Relaxed crystal structures

Cu3AsSe3S (Cm), relaxed in r2SCAN:
{"group": "Cm", "cell": {"a": 7.736, "b": 7.78, "c": 6.665, "beta": 125.12}, "sites": [["Cu", "2a", 0, 0, 0], ["Cu", "4b", 0.0228, 0.2633, 0.5254], ["As", "2a", 0.5224, 0, 0.0101], ["Se", "2a", 0.1358, 0, 0.7512], ["Se", "4b", 0.1452, 0.2456, 0.2694], ["S", "2a", 0.6414, 0, 0.7603]]}

CuGeAsS (I212121), relaxed in r2SCAN:
{"group": "I2_12_12_1", "cell": {"a": 5.549, "b": 5.448, "c": 10.649}, "sites": [["Cu", "4c", 0, 0.25, 0.1383], ["Ge", "4c", 0, 0.25, 0.6159], ["As", "4b", 0.25, 0.471, 0], ["S", "4a", 0.2622, 0, 0.25]]}
